Relaxed structures from a DFT study of an O vacancy near the interface of amorphous SiO2 on amorphous InGaZnO4 (model 2)

They can include metastable forms and reference structures, such as a clean host or a free molecule. Learned potentials proposed many of the starting structures, and made any amorphous part.

A reaction's end (Ga20H2In20O149Si35Zn20, charge +2), relaxed in HSE06:
246
Lattice="11 0 0 0 11 0 0 0 26.7144" pbc="T T T"
In 8.351 5.659 0.002
In 10.99 9.04 0.03
O 3.581 9.037 0.105
Zn 9.034 1.161 0.194
O 6.98 1.401 0.181
Zn 10.778 3.508 0.55
O 7.239 3.88 0.54
O 6.74 6.838 0.72
Zn 5.887 0.056 0.899
O 6.827 9.404 0.892
Ga 2.586 10.507 1.018
O 9.741 10.565 0.992
Zn 2.717 7.54 1.138
O 9.817 7.895 1.362
Zn 2.446 2.571 1.635
O 3.971 6.231 1.702
O 1.498 9.157 1.724
O 4.237 0.024 1.774
O 9.605 2.43 1.807
O 1.073 4.085 1.969
O 9.08 5.336 2.033
O 1.657 0.87 2.057
Zn 10.745 6.537 2.279
In 8.515 9.243 2.258
Zn 10.603 0.713 2.385
In 7.922 3.422 2.573
In 5.75 6.634 2.55
O 3.509 3.29 3.034
O 1.499 6.813 2.994
In 2.863 5.226 3.163
O 6.663 2.043 3.447
O 7.455 7.647 3.435
Ga 1.669 8.599 3.505
Ga 4.563 10.288 3.46
O 6.779 5.084 3.635
O 8.978 10.769 3.602
In 0.052 3.551 3.663
O 3.546 8.759 3.705
O 6.36 10.226 3.733
Ga 8.508 5.996 3.753
Zn 2.005 0.866 4.047
Zn 4.865 2.429 4.076
O 0.256 1.635 4.245
O 9.196 4.043 4.35
Ga 7.398 0.651 4.45
O 4.465 6.269 4.414
O 10.054 6.743 4.393
O 3.869 0.647 4.501
O 1.055 10.059 4.472
Zn 6.763 8.672 5.029
Zn 10.182 0.167 5.138
O 1.547 4.605 5.069
Ga 5.776 5.187 5.326
Ga 3.71 7.722 5.415
O 1.736 7.836 5.612
O 8.676 1.291 5.698
O 4.58 3.719 5.673
In 0.317 6.182 5.943
H 10.055 8.326 6.001
O 4.989 9.01 5.959
O 6.154 1.081 6.206
Ga 2.776 3.664 6.207
O 6.67 6.752 6.214
O 7.984 9.635 6.189
O 7.119 4.258 6.347
Ga 1.38 9.606 6.255
In 9.071 3.211 6.358
In 4.324 0.184 6.548
O 2.51 1.84 6.479
H 10.367 8.367 6.69
O 0.139 10.835 6.881
O 9.65 5.216 7.008
O 3.877 6.696 7.014
Zn 6.112 2.818 7.22
Ga 7.847 5.769 7.291
O 2.803 9.924 7.313
Zn 7.76 0.543 7.351
O 10.892 2.914 7.408
Ga 0.952 1.423 7.463
Zn 5.464 7.702 7.481
Ga 8.244 8.907 7.756
O 2.574 4.257 7.956
O 8.013 2.375 8.136
O 0.927 6.38 8.13
O 8.635 7.287 8.29
Ga 2.897 6.079 8.409
Zn 10.985 4.526 8.534
O 4.543 0.586 8.64
Zn 3.27 2.626 8.92
O 5.317 3.183 8.93
O 8.133 10.268 8.914
O 7.182 5.379 9.024
O 5.532 8.7 9.049
O 1.683 1.431 9.148
In 3.666 9.725 9.215
Ga 0.695 7.73 9.541
O 2.578 7.736 9.64
Ga 8.626 2.682 9.821
O 4.168 5.831 9.808
Ga 5.654 4.734 9.88
Ga 8.718 6.15 9.898
O 0.366 9.507 10.024
O 9.954 1.455 10.14
O 9.505 4.373 10.101
Zn 9.673 10.524 10.125
In 5.368 1.45 10.371
O 10.348 6.964 10.451
Ga 0.663 1.965 10.561
In 6.807 8.911 10.647
O 3.731 2.641 10.859
O 1.046 3.764 10.915
O 7.349 2.147 11.091
O 3.386 10.455 11.091
Ga 3.681 7.044 11.235
O 7.842 7.092 11.227
O 5.971 10.706 11.378
O 8.601 9.692 11.624
Ga 2.745 3.846 11.731
O 5.957 4.752 11.698
In 1.48 10.072 11.74
O 5.276 7.902 11.942
Zn 10.617 4.68 11.962
O 0.874 1.06 12.132
O 3.021 5.613 12.289
In 9.599 7.913 12.381
O 2.644 8.194 12.355
In 7.501 0.379 12.569
Zn 6.925 3.385 12.665
In 6.679 6.348 12.849
In 4.256 9.665 12.878
O 10.736 6.275 12.977
Zn 1.431 6.988 13.287
O 0.245 9.082 13.28
O 6.157 1.881 13.537
O 2.59 3.362 13.485
O 10.328 3.443 13.629
O 8.07 4.709 13.555
O 2.396 10.458 13.818
O 8.959 0.686 13.866
In 0.919 2.079 13.927
O 8.099 7.553 13.887
O 5.613 10.509 14.171
In 3.443 5.02 14.34
O 5.251 6.188 14.43
Si 1.085 9.828 14.495
Si 9.171 4.081 14.606
Si 5.591 1.011 14.797
O 0.132 0.039 15.023
O 2.159 6.442 15.137
Si 9.489 10.958 15.174
O 4.122 1.498 15.257
O 8.932 9.467 15.342
Si 8.117 8.091 15.417
O 8.313 3.001 15.453
O 3.986 8.215 15.584
Si 5.257 7.214 15.727
O 1.381 8.841 15.723
O 1.618 2.429 15.762
O 9.84 5.018 15.761
O 6.55 8.135 15.839
O 6.58 1.155 16.075
Si 2.496 7.737 16.075
Si 3.138 2.372 16.177
O 3.86 3.94 16.191
O 9.155 0.752 16.522
Si 7.975 1.846 16.525
O 8.826 7.217 16.542
O 5.026 6.2 16.959
Si 9.394 5.823 17.101
Si 4.634 4.717 17.457
O 2.548 7.532 17.649
O 3.163 1.905 17.701
O 5.927 3.893 17.85
O 8.247 5.046 17.921
O 7.966 2.409 18.028
O 10.564 6.169 18.155
O 0.746 0.76 18.429
Si 7.398 3.824 18.528
O 3.632 4.799 18.684
Si 2.01 1.746 18.817
Si 2.575 7.907 19.225
O 1.397 3.169 19.263
O 9.866 9.758 19.256
O 2.99 9.44 19.484
Si 10.85 0.029 19.578
Si 10.851 6.535 19.716
O 1.13 7.508 19.791
O 2.877 1.064 20.004
O 3.648 7.022 20.02
O 7.355 3.865 20.128
Si 3.779 5.432 20.178
O 9.915 1.11 20.361
O 9.684 7.41 20.43
O 0.104 5.128 20.493
Si 2.546 10.584 20.548
Si 9.286 8.97 20.593
O 0.95 10.483 20.646
Si 1.239 3.981 20.652
O 5.227 5.204 20.771
O 7.696 9.027 20.946
O 2.622 4.734 21.047
Si 6.496 4.442 21.368
Si 9.385 0.564 21.797
O 0.955 2.86 21.778
O 9.805 9.952 21.836
O 7.768 0.51 21.912
O 3.18 10.454 21.999
O 7.355 5.494 22.205
Si 7.243 9.98 22.205
O 5.939 3.228 22.267
O 5.652 9.855 22.279
O 10.029 1.489 22.95
Si 4.419 10.591 22.992
Si 0.444 2.249 23.164
O 4.886 1.085 23.362
O 9.613 4.951 23.381
O 8.86 7.368 23.369
Si 8.265 5.86 23.476
Si 5.341 2.599 23.598
O 7.818 9.67 23.704
O 1.384 1.211 24.002
O 3.994 3.354 24.157
O 0.462 3.455 24.231
O 0.941 5.984 24.254
Si 8.879 8.637 24.364
O 3.955 9.898 24.367
Si 10.776 4.877 24.465
O 6.469 2.754 24.768
O 3.226 7.337 24.775
O 10.296 9.188 24.835
O 7.524 5.592 24.859
Si 2.065 6.358 25.349
Si 4.045 8.626 25.329
O 5.615 8.25 25.441
Si 1.22 1.263 25.617
Si 3.485 3.518 25.668
O 8.204 8.113 25.785
O 2.78 4.952 25.876
O 10.228 4.903 26.019
O 10.809 1.815 26.194
O 2.396 2.363 26.217
O 1.552 10.801 26.216
Si 6.355 2.845 26.376
Si 6.777 8.181 26.523
O 1.32 7.12 26.567
O 4.755 3.155 26.663
